Relaxed structures: Pm-3m TiIr3(100) on F-43m GaSb(100)

5 cells of TiIr3(100) on 4 of GaSb(100), with [02-1] along [01-1]; the film is strained by +0.6% and +0.6% in the plane and −0.5% along its normal. The learned potential PET-MAD placed the film on the substrate, for up to three pairs of terminations. DFT then relaxed up to 6 Å on each side of the interface, with the rest of the substrate held and the rest of the film rigid, and the same atoms of each slab alone.

The strained slab of Pm-3m TiIr3(100) alone (45 Ir and 15 Ti atoms), relaxed in r2SCAN+rVV10:
60
Lattice="0 8.6404 0 -8.6404 0 0 0 0 23.04" pbc="T T F"
Ir -4.266 0.39 6.801
Ir -6.858 1.253 6.801
Ir -0.81 2.118 6.801
Ir -3.402 2.981 6.801
Ir -5.994 3.846 6.801
Ir -8.586 4.709 6.801
Ir -2.538 5.574 6.801
Ir -5.13 6.437 6.801
Ir -7.722 7.302 6.801
Ir -1.674 8.165 6.801
Ti -8.587 0.39 8.594
Ir -2.538 1.253 8.605
Ti -5.131 2.118 8.594
Ir -7.722 2.981 8.605
Ti -1.675 3.846 8.594
Ir -4.266 4.709 8.605
Ti -6.859 5.574 8.594
Ir -0.81 6.438 8.605
Ti -3.403 7.302 8.594
Ir -5.994 8.166 8.605
Ir -4.266 0.39 10.539
Ir -6.858 1.253 10.539
Ir -0.81 2.118 10.539
Ir -3.402 2.981 10.539
Ir -5.995 3.846 10.539
Ir -8.586 4.709 10.539
Ir -2.538 5.574 10.539
Ir -5.13 6.438 10.539
Ir -7.723 7.302 10.539
Ir -1.674 8.165 10.539
Ti -8.59 0.391 12.381
Ir -2.537 1.253 12.444
Ti -5.133 2.119 12.381
Ir -7.722 2.981 12.444
Ti -1.677 3.847 12.381
Ir -4.265 4.709 12.444
Ti -6.862 5.575 12.381
Ir -0.809 6.437 12.444
Ti -3.405 7.303 12.381
Ir -5.994 8.165 12.444
Ir -4.262 0.388 14.361
Ir -6.857 1.253 14.359
Ir -0.806 2.116 14.361
Ir -3.401 2.981 14.359
Ir -5.99 3.844 14.361
Ir -8.585 4.709 14.359
Ir -2.534 5.572 14.361
Ir -5.129 6.437 14.359
Ir -7.718 7.301 14.361
Ir -1.673 8.165 14.359
Ti -8.586 0.392 16.138
Ti -5.13 2.12 16.138
Ti -1.674 3.848 16.138
Ti -6.858 5.576 16.138
Ti -3.402 7.304 16.138
Ir -2.533 1.251 16.243
Ir -7.717 2.979 16.243
Ir -4.261 4.707 16.243
Ir -0.805 6.436 16.243
Ir -5.989 8.164 16.243

The interface (32 Ga, 45 Ir, 32 Sb and 15 Ti atoms), relaxed in r2SCAN+rVV10:
124
Lattice="0 8.6404 0 -8.6404 0 0 0 0 48" pbc="T T F"
Sb -2.249 0.001 6.55
Sb -6.569 4.321 6.55
Ga -2.153 1.584 8.538
Ga -6.476 2.728 8.535
Ga -6.473 5.904 8.538
Ga -2.156 7.048 8.535
Sb -8.637 2.159 9.958
Sb -4.316 2.17 9.955
Sb -8.636 6.491 9.955
Sb -4.317 6.479 9.958
Ga -8.618 0.004 11.51
Ga -4.343 0.006 11.499
Ga -4.298 4.324 11.51
Ga -0.023 4.326 11.499
Sb -6.48 0 13.039
Sb -2.16 0 13.039
Sb -6.48 4.32 13.039
Sb -2.16 4.32 13.039
Ga -6.48 2.16 14.566
Ga -2.16 2.16 14.566
Ga -6.48 6.48 14.566
Ga -2.16 6.48 14.566
Sb -4.32 2.16 16.094
Sb 0 2.16 16.094
Sb -4.32 6.48 16.094
Sb 0 6.48 16.094
Ga -4.32 0 17.621
Ga 0 0 17.621
Ga -4.32 4.32 17.621
Ga 0 4.32 17.621
Sb -6.48 0 19.148
Sb -2.16 0 19.148
Sb -6.48 4.32 19.148
Sb -2.16 4.32 19.148
Ga -6.48 2.16 20.676
Ga -2.16 2.16 20.676
Ga -6.48 6.48 20.676
Ga -2.16 6.48 20.676
Sb -4.32 2.16 22.203
Sb 0 2.16 22.203
Sb -4.32 6.48 22.203
Sb 0 6.48 22.203
Ga -4.32 0 23.731
Ga 0 0 23.731
Ga -4.32 4.32 23.731
Ga 0 4.32 23.731
Sb -6.48 0 25.258
Sb -2.16 0 25.258
Sb -6.48 4.32 25.258
Sb -2.16 4.32 25.258
Ga -6.455 2.126 26.807
Ga -2.283 2.208 26.792
Ga -2.033 6.432 26.79
Ga -6.503 6.514 26.808
Sb -0.068 1.941 28.23
Sb -4.248 6.689 28.232
Sb -4.363 2.452 28.442
Sb -8.595 6.178 28.439
Ga -3.557 0.208 29.82
Ga -0.754 8.42 29.819
Ga -7.953 3.553 30.196
Sb -2.154 4.312 30.162
Ga -4.999 5.059 30.189
Sb -6.475 8.63 30.164
Ir -2.155 8.629 31.922
Ir -4.712 0.833 31.999
Ir -7.317 1.747 31.991
Ir -1.277 2.566 31.953
Ir -3.905 3.409 31.968
Ir -6.475 4.31 32.01
Ir -0.405 5.209 31.969
Ir -3.034 6.053 31.953
Ir -5.633 6.87 31.989
Ir -8.238 7.784 31.998
Ti -0.403 0.832 33.827
Ir -2.99 1.699 33.806
Ir -8.227 3.465 33.814
Ti -2.155 4.309 33.762
Ir -4.723 5.153 33.814
Ir -1.321 6.919 33.806
Ti -3.908 7.786 33.828
Ir -6.475 8.628 33.826
Ti -5.641 2.577 33.85
Ti -7.31 6.042 33.851
Ir -4.743 0.85 35.744
Ir -7.338 1.718 35.737
Ir -3.876 3.438 35.749
Ir -6.475 4.309 35.745
Ir -0.433 5.179 35.749
Ir -5.613 6.899 35.738
Ir -8.207 7.769 35.744
Ir -1.286 2.584 35.752
Ir -3.023 6.034 35.752
Ir -2.155 8.629 35.755
Ti -0.43 0.854 37.594
Ti -5.614 2.582 37.594
Ti -2.158 4.31 37.594
Ti -7.342 6.038 37.594
Ti -3.886 7.766 37.594
Ir -3.018 1.716 37.657
Ir -8.202 3.444 37.657
Ir -4.746 5.172 37.657
Ir -1.29 6.9 37.657
Ir -6.474 8.628 37.657
Ir -4.743 0.851 39.574
Ir -7.337 1.716 39.572
Ir -1.287 2.579 39.574
Ir -3.881 3.444 39.572
Ir -6.471 4.307 39.574
Ir -0.425 5.172 39.572
Ir -3.015 6.035 39.574
Ir -5.609 6.9 39.572
Ir -8.199 7.764 39.574
Ir -2.153 8.628 39.572
Ti -0.426 0.855 41.351
Ti -5.61 2.583 41.351
Ti -2.154 4.311 41.351
Ti -7.338 6.039 41.351
Ti -3.882 7.768 41.351
Ir -3.013 1.714 41.456
Ir -8.197 3.442 41.456
Ir -4.741 5.17 41.456
Ir -1.285 6.899 41.456
Ir -6.469 8.627 41.456

The interface (32 Ga, 45 Ir, 32 Sb and 15 Ti atoms), relaxed in r2SCAN+rVV10:
124
Lattice="0 8.6404 0 -8.6404 0 0 0 0 48" pbc="T T F"
Sb -2.249 0.001 6.572
Sb -6.569 4.321 6.572
Ga -2.153 1.584 8.56
Ga -6.476 2.728 8.557
Ga -6.473 5.904 8.56
Ga -2.156 7.048 8.557
Sb -8.637 2.159 9.981
Sb -4.316 2.17 9.977
Sb -8.636 6.491 9.977
Sb -4.317 6.479 9.981
Ga -8.618 0.004 11.533
Ga -4.343 0.006 11.521
Ga -4.298 4.324 11.533
Ga -0.023 4.326 11.521
Sb -6.48 0 13.061
Sb -2.16 0 13.061
Sb -6.48 4.32 13.061
Sb -2.16 4.32 13.061
Ga -6.48 2.16 14.589
Ga -2.16 2.16 14.589
Ga -6.48 6.48 14.589
Ga -2.16 6.48 14.589
Sb -4.32 2.16 16.116
Sb 0 2.16 16.116
Sb -4.32 6.48 16.116
Sb 0 6.48 16.116
Ga -4.32 0 17.644
Ga 0 0 17.644
Ga -4.32 4.32 17.644
Ga 0 4.32 17.644
Sb -6.48 0 19.171
Sb -2.16 0 19.171
Sb -6.48 4.32 19.171
Sb -2.16 4.32 19.171
Ga -6.48 2.16 20.698
Ga -2.16 2.16 20.698
Ga -6.48 6.48 20.698
Ga -2.16 6.48 20.698
Sb -4.32 2.16 22.226
Sb 0 2.16 22.226
Sb -4.32 6.48 22.226
Sb 0 6.48 22.226
Ga -4.32 0 23.753
Ga 0 0 23.753
Ga -4.32 4.32 23.753
Ga 0 4.32 23.753
Sb -6.48 0 25.281
Sb -2.16 0 25.281
Sb -6.48 4.32 25.281
Sb -2.16 4.32 25.281
Ga -6.356 2.111 26.727
Ga -2.233 2.193 26.718
Ga -2.031 6.467 26.932
Ga -6.584 6.521 26.982
Sb -8.621 2.358 28.043
Sb -4.284 6.301 28.317
Sb -4.279 1.923 28.351
Sb -0.007 6.686 28.981
Ga -5.043 4.052 29.812
Sb -6.434 0.24 29.985
Ga -0.681 0.717 29.958
Sb -2.126 4.432 29.968
Ga -3.592 8.251 30.032
Ga -7.766 3.743 30.112
Ir -0.291 5.426 31.745
Ir -2.067 0.285 31.903
Ir -7.223 1.974 31.89
Ir -5.468 7.282 31.884
Ir -3.733 3.762 31.955
Ti -4.595 1.251 32.055
Ti -1.165 2.807 32.064
Ti -6.295 4.657 32.082
Ti -2.895 6.36 32.053
Ti -8.131 7.976 32.057
Ir -6.34 0.286 33.817
Ir -0.297 1.134 33.789
Ir -2.882 2.022 33.82
Ir -5.495 2.887 33.793
Ir -8.076 3.749 33.777
Ir -1.996 4.619 33.781
Ir -4.597 5.495 33.794
Ir -7.213 6.333 33.772
Ir -1.164 7.179 33.777
Ir -3.762 8.076 33.807
Ir -2.021 0.282 35.745
Ir -7.211 2.015 35.735
Ir -3.746 3.75 35.745
Ir -0.286 5.481 35.74
Ir -5.481 7.19 35.745
Ti -4.616 1.15 35.769
Ti -1.151 2.887 35.769
Ti -6.346 4.604 35.769
Ti -2.884 6.337 35.771
Ti -8.07 8.067 35.767
Ir -6.343 0.287 37.631
Ir -0.293 1.151 37.632
Ir -2.887 2.015 37.631
Ir -5.477 2.88 37.632
Ir -8.071 3.743 37.631
Ir -2.021 4.607 37.632
Ir -4.615 5.471 37.631
Ir -7.205 6.336 37.632
Ir -1.159 7.199 37.631
Ir -3.749 8.064 37.632
Ir -2.022 0.286 39.57
Ti -4.613 1.154 39.554
Ir -7.206 2.014 39.57
Ti -1.157 2.882 39.554
Ir -3.75 3.742 39.57
Ti -6.341 4.61 39.554
Ir -0.294 5.47 39.57
Ti -2.885 6.338 39.554
Ir -5.478 7.198 39.57
Ti -8.069 8.066 39.554
Ir -6.338 0.287 41.361
Ir -0.291 1.149 41.361
Ir -2.881 2.015 41.361
Ir -5.476 2.877 41.361
Ir -8.066 3.743 41.361
Ir -2.02 4.605 41.361
Ir -4.609 5.471 41.361
Ir -7.204 6.333 41.361
Ir -1.153 7.199 41.361
Ir -3.748 8.061 41.361

The strained slab of Pm-3m TiIr3(100) alone (45 Ir and 15 Ti atoms), relaxed in r2SCAN+rVV10:
60
Lattice="0 8.6404 0 -8.6404 0 0 0 0 23.04" pbc="T T F"
Ir -1.976 0.262 6.846
Ir -7.16 1.99 6.846
Ir -3.704 3.718 6.846
Ir -0.248 5.446 6.846
Ir -5.432 7.174 6.846
Ti -4.569 1.128 6.936
Ti -1.113 2.856 6.936
Ti -6.298 4.585 6.936
Ti -2.841 6.312 6.936
Ti -8.025 8.041 6.936
Ir -6.296 0.263 8.688
Ir -0.248 1.127 8.688
Ir -2.84 1.991 8.688
Ir -5.433 2.855 8.688
Ir -8.025 3.719 8.688
Ir -1.976 4.583 8.688
Ir -4.568 5.447 8.688
Ir -7.16 6.311 8.688
Ir -1.112 7.175 8.688
Ir -3.704 8.039 8.688
Ir -1.976 0.263 10.623
Ir -7.16 1.991 10.623
Ir -3.704 3.719 10.623
Ir -0.248 5.447 10.623
Ir -5.432 7.175 10.623
Ti -4.569 1.127 10.657
Ti -1.113 2.855 10.657
Ti -6.297 4.583 10.657
Ti -2.841 6.311 10.657
Ti -8.025 8.04 10.657
Ir -6.297 0.262 12.514
Ir -0.248 1.127 12.515
Ir -2.841 1.99 12.514
Ir -5.432 2.855 12.515
Ir -8.025 3.719 12.514
Ir -1.976 4.583 12.515
Ir -4.569 5.447 12.514
Ir -7.16 6.311 12.515
Ir -1.113 7.175 12.514
Ir -3.704 8.039 12.515
Ti -4.567 1.129 14.437
Ti -1.111 2.857 14.437
Ti -6.296 4.585 14.437
Ti -2.839 6.313 14.437
Ti -8.024 8.041 14.437
Ir -1.977 0.261 14.453
Ir -7.161 1.989 14.453
Ir -3.705 3.717 14.453
Ir -0.249 5.445 14.453
Ir -5.433 7.173 14.453
Ir -6.292 0.262 16.244
Ir -0.246 1.124 16.244
Ir -2.836 1.99 16.244
Ir -5.431 2.852 16.244
Ir -8.02 3.718 16.244
Ir -1.974 4.58 16.244
Ir -4.564 5.446 16.244
Ir -7.159 6.309 16.244
Ir -1.108 7.174 16.244
Ir -3.702 8.037 16.244
